Relaxed structures: RaRhF6

Films of RaRhF6 with (11-20) faces were cut to different thicknesses. Each has the bulk's composition, and bare surfaces. Indices refer to the conventional cell of the ordered crystal (R-3m). The in-plane lattice was held at the bulk's, and all atoms relaxed.

RaRhF6 (R-3m), spin-polarized, relaxed in PBEsol:
{"group": "R-3m", "cell": {"a": 7.571, "c": 7.279}, "sites": [["F", "18h", 0.1007, 0.5504, 0.3257], ["Ra", "3a", 0, 0, 0], ["Rh", "3b", 0, 0, 0.5]]}

The (11-20) surface of RaRhF6 (R-3m), 3.8 Å film, spin-polarized, relaxed in r2SCAN:
8
Lattice="5.0228 0.0083 0 -1.4652 6.4035 0 0 0 15.6412" pbc="T T F"
F 3.64 0.803 6.514
F -0.082 5.609 6.514
Rh 2.511 0.004 7.821
F 1.593 1.752 7.821
Ra -0.733 3.202 7.821
F 1.965 4.66 7.821
F 3.64 0.803 9.128
F -0.082 5.609 9.128

The (11-20) surface of RaRhF6 (R-3m), 3.8 Å film, spin-polarized, relaxed in PBEsol:
8
Lattice="4.9997 0.0008 0 -1.468 6.3643 0 0 0 15.6412" pbc="T T F"
F 3.61 0.833 6.514
F -0.078 5.532 6.514
Rh 2.5 0 7.821
F 1.55 1.718 7.821
Ra -0.734 3.182 7.821
F 1.982 4.647 7.821
F 3.61 0.833 9.127
F -0.078 5.532 9.127

The (11-20) surface of RaRhF6 (R-3m), 7.6 Å film, spin-polarized, relaxed in r2SCAN:
16
Lattice="5.0228 0.0083 0 -1.4652 6.4035 0 0 0 19.4275" pbc="T T F"
F 3.713 0.704 6.478
F -0.155 5.708 6.478
Rh 2.511 0.004 7.736
F 1.691 1.786 7.722
F 1.867 4.626 7.722
Ra -0.733 3.202 7.934
F 3.698 0.677 9.104
F -0.141 5.734 9.104
F 0.592 2.533 10.323
F 2.966 3.879 10.323
Ra 0 0 11.494
F 2.6 1.424 11.706
Rh 1.779 3.206 11.691
F 0.958 4.988 11.706
F 0.577 2.506 12.949
F 2.98 3.905 12.949

The (11-20) surface of RaRhF6 (R-3m), 7.6 Å film, spin-polarized, relaxed in PBEsol:
16
Lattice="4.9997 0.0008 0 -1.468 6.3643 0 0 0 19.4275" pbc="T T F"
F 3.689 0.728 6.481
F -0.157 5.637 6.481
Rh 2.5 0 7.749
F 1.67 1.756 7.741
F 1.862 4.609 7.741
Ra -0.734 3.182 7.958
F 3.696 0.688 9.11
F -0.164 5.677 9.11
F 0.57 2.495 10.318
F 2.962 3.87 10.318
Ra 0 0 11.469
F 2.596 1.427 11.687
Rh 1.766 3.183 11.678
F 0.936 4.938 11.687
F 0.577 2.455 12.946
F 2.955 3.91 12.946

The (11-20) surface of RaRhF6 (R-3m), 11.4 Å film, spin-polarized, relaxed in r2SCAN:
24
Lattice="5.0228 0.0083 0 -1.4652 6.4035 0 0 0 23.2138" pbc="T T F"
F 3.713 0.698 6.488
F -0.156 5.713 6.488
F 1.699 1.787 7.731
F 1.859 4.625 7.731
Rh 2.511 0.004 7.752
Ra -0.733 3.202 7.91
F 3.696 0.67 9.118
F -0.138 5.742 9.118
F 0.543 2.536 10.285
F 3.014 3.876 10.285
Ra 0 0 11.607
F 2.568 1.476 11.607
Rh 1.779 3.206 11.607
F 0.99 4.936 11.607
F 0.543 2.536 12.929
F 3.014 3.876 12.929
F 3.696 0.67 14.096
F -0.138 5.742 14.096
Ra -0.733 3.202 15.304
Rh 2.511 0.004 15.462
F 1.699 1.787 15.483
F 1.859 4.625 15.483
F 3.713 0.698 16.725
F -0.156 5.713 16.725

The (11-20) surface of RaRhF6 (R-3m), 11.4 Å film, spin-polarized, relaxed in PBEsol:
24
Lattice="4.9997 0.0008 0 -1.468 6.3643 0 0 0 23.2138" pbc="T T F"
F 3.689 0.719 6.48
F -0.157 5.646 6.48
F 1.678 1.757 7.738
F 1.854 4.608 7.738
Rh 2.5 0 7.753
Ra -0.734 3.182 7.952
F 3.693 0.675 9.105
F -0.161 5.69 9.105
F 0.533 2.516 10.284
F 2.999 3.849 10.284
Ra 0 0 11.607
F 2.55 1.432 11.607
Rh 1.766 3.183 11.607
F 0.982 4.933 11.607
F 0.533 2.516 12.93
F 2.999 3.849 12.93
F 3.693 0.675 14.109
F -0.161 5.69 14.109
Ra -0.734 3.182 15.262
Rh 2.5 0 15.461
F 1.678 1.757 15.476
F 1.854 4.608 15.476
F 3.689 0.719 16.734
F -0.157 5.646 16.734
